Relaxed structures from a DFT study of N2 adsorbed on Mo/N-terminated β-Mo2N(001)

They can include metastable forms and reference structures, such as a clean host or a free molecule. Learned potentials proposed many of the starting structures, and made any amorphous part.

A slab (Mo72N38), relaxed in rev-vdW-DF2 with the first 72 atoms held:
110
Lattice="12.0037 0 0 -3.0009 9.0027 0 0 0 27.5" pbc="T T F"
Mo 1.511 1.5 6
Mo 7.512 1.5 6
Mo -1.49 4.501 6
Mo 4.511 4.501 6
Mo 1.51 7.502 6
Mo 7.512 7.502 6
N 0.01 0 6.094
N 6.012 0 6.094
N 3.011 3.001 6.094
N 9.013 3.001 6.094
N 0.01 6.002 6.094
N 6.012 6.002 6.094
Mo 4.511 1.5 6.189
Mo 10.513 1.5 6.189
Mo 1.511 4.501 6.189
Mo 7.512 4.501 6.189
Mo -1.49 7.502 6.189
Mo 4.511 7.502 6.189
Mo 3.011 0 7.997
Mo 9.013 0 7.997
Mo 0.01 3.001 7.997
Mo 6.012 3.001 7.997
Mo 3.011 6.002 7.997
Mo 9.013 6.002 7.997
N 1.511 1.5 8.091
N 7.512 1.5 8.091
N -1.49 4.501 8.091
N 4.511 4.501 8.091
N 1.51 7.502 8.091
N 7.512 7.502 8.091
Mo 0.01 0 8.185
Mo 6.012 0 8.185
Mo 3.011 3.001 8.185
Mo 9.013 3.001 8.185
Mo 0.01 6.002 8.185
Mo 6.012 6.002 8.185
Mo 4.511 1.5 9.993
Mo 10.513 1.5 9.993
Mo 1.511 4.501 9.993
Mo 7.512 4.501 9.993
Mo -1.49 7.502 9.993
Mo 4.511 7.502 9.993
N 3.011 0 10.088
N 9.013 0 10.088
N 0.01 3.001 10.088
N 6.012 3.001 10.088
N 3.011 6.002 10.088
N 9.013 6.002 10.088
Mo 1.511 1.5 10.182
Mo 7.512 1.5 10.182
Mo -1.49 4.501 10.182
Mo 4.511 4.501 10.182
Mo 1.51 7.502 10.182
Mo 7.512 7.502 10.182
Mo 0.01 0 11.99
Mo 6.012 0 11.99
Mo 3.011 3.001 11.99
Mo 9.013 3.001 11.99
Mo 0.01 6.002 11.99
Mo 6.012 6.002 11.99
N 4.511 1.5 12.084
N 10.513 1.5 12.084
N 1.511 4.501 12.084
N 7.512 4.501 12.084
N -1.49 7.502 12.084
N 4.511 7.502 12.084
Mo 3.011 0 12.178
Mo 9.013 0 12.178
Mo 0.01 3.001 12.178
Mo 6.012 3.001 12.178
Mo 3.011 6.002 12.178
Mo 9.013 6.002 12.178
N 6 0.015 14.057
Mo 1.527 1.486 14.148
N 3.014 3.005 14.051
N 9.022 2.987 14.057
Mo -1.483 4.483 14.147
Mo 4.507 4.516 14.147
N 0.009 5.996 14.051
N 6.004 6.015 14.058
Mo 1.497 7.514 14.148
N -2.978 8.987 14.057
Mo 4.447 1.448 14.238
Mo 7.531 1.514 14.189
Mo 7.512 4.502 14.209
Mo 7.497 7.487 14.19
Mo -1.426 7.556 14.238
Mo 10.519 1.476 14.252
Mo 1.511 4.502 14.267
Mo 4.505 7.527 14.252
Mo 3.011 0 15.994
Mo 9.014 0 16.007
Mo 0.017 2.981 15.983
Mo 2.986 2.978 16.047
Mo 0.03 6.029 16.047
Mo 3.005 6.022 15.983
Mo 0.004 0.001 16.051
Mo 6.014 0.003 16.051
Mo 6.052 3.095 16.074
Mo 8.939 3.066 16.106
Mo 6.084 5.938 16.107
Mo 8.974 5.907 16.075
N 1.513 1.469 16.339
N 7.507 1.481 16.344
N -1.386 4.479 16.276
N 4.407 4.523 16.277
N 1.508 7.533 16.339
N 7.519 7.521 16.345
N 6.851 4.492 17.393
N 8.172 4.512 17.392

A slab (Mo72N38), relaxed in rev-vdW-DF2 with the first 72 atoms held:
110
Lattice="12.0037 0 0 -3.0009 9.0027 0 0 0 27.5" pbc="T T F"
Mo 1.511 1.5 6
Mo 7.512 1.5 6
Mo -1.49 4.501 6
Mo 4.511 4.501 6
Mo 1.51 7.502 6
Mo 7.512 7.502 6
N 0.01 0 6.094
N 6.012 0 6.094
N 3.011 3.001 6.094
N 9.013 3.001 6.094
N 0.01 6.002 6.094
N 6.012 6.002 6.094
Mo 4.511 1.5 6.189
Mo 10.513 1.5 6.189
Mo 1.511 4.501 6.189
Mo 7.512 4.501 6.189
Mo -1.49 7.502 6.189
Mo 4.511 7.502 6.189
Mo 3.011 0 7.997
Mo 9.013 0 7.997
Mo 0.01 3.001 7.997
Mo 6.012 3.001 7.997
Mo 3.011 6.002 7.997
Mo 9.013 6.002 7.997
N 1.511 1.5 8.091
N 7.512 1.5 8.091
N -1.49 4.501 8.091
N 4.511 4.501 8.091
N 1.51 7.502 8.091
N 7.512 7.502 8.091
Mo 0.01 0 8.185
Mo 6.012 0 8.185
Mo 3.011 3.001 8.185
Mo 9.013 3.001 8.185
Mo 0.01 6.002 8.185
Mo 6.012 6.002 8.185
Mo 4.511 1.5 9.993
Mo 10.513 1.5 9.993
Mo 1.511 4.501 9.993
Mo 7.512 4.501 9.993
Mo -1.49 7.502 9.993
Mo 4.511 7.502 9.993
N 3.011 0 10.088
N 9.013 0 10.088
N 0.01 3.001 10.088
N 6.012 3.001 10.088
N 3.011 6.002 10.088
N 9.013 6.002 10.088
Mo 1.511 1.5 10.182
Mo 7.512 1.5 10.182
Mo -1.49 4.501 10.182
Mo 4.511 4.501 10.182
Mo 1.51 7.502 10.182
Mo 7.512 7.502 10.182
Mo 0.01 0 11.99
Mo 6.012 0 11.99
Mo 3.011 3.001 11.99
Mo 9.013 3.001 11.99
Mo 0.01 6.002 11.99
Mo 6.012 6.002 11.99
N 4.511 1.5 12.084
N 10.513 1.5 12.084
N 1.511 4.501 12.084
N 7.512 4.501 12.084
N -1.49 7.502 12.084
N 4.511 7.502 12.084
Mo 3.011 0 12.178
Mo 9.013 0 12.178
Mo 0.01 3.001 12.178
Mo 6.012 3.001 12.178
Mo 3.011 6.002 12.178
Mo 9.013 6.002 12.178
N 0.01 6.002 14.026
N 0.011 0 14.064
N 3.009 3.001 14.063
N 9.012 3.002 14.062
Mo -1.474 4.518 14.146
N 6.011 6.002 14.062
Mo 1.494 7.485 14.146
N 3.01 9.002 14.062
Mo 1.51 1.5 14.169
Mo 7.512 1.5 14.167
Mo 4.508 4.504 14.164
Mo 7.516 7.5 14.165
Mo 4.508 1.495 14.265
Mo 10.517 1.507 14.265
Mo 1.509 4.504 14.275
Mo 7.518 4.506 14.263
Mo -1.49 7.5 14.276
Mo 4.505 7.497 14.263
Mo 3.016 0.009 15.978
Mo 0.004 2.991 15.978
Mo 6.01 3.006 15.974
Mo 3.025 6.009 15.98
Mo 9 5.995 15.98
Mo 6.013 8.997 15.974
Mo 0.007 0.003 16.056
Mo 6.037 0.026 16.059
Mo 3.013 2.999 16.056
Mo 8.987 2.975 16.058
Mo 0.011 6 16.134
Mo 6.011 6.002 16.058
N 1.511 1.5 16.337
N 7.512 1.5 16.348
N 4.512 4.499 16.331
N 10.486 4.474 16.27
N 1.538 7.528 16.269
N 7.511 7.504 16.331
N 0.018 5.994 18.215
N 0.025 5.986 19.336
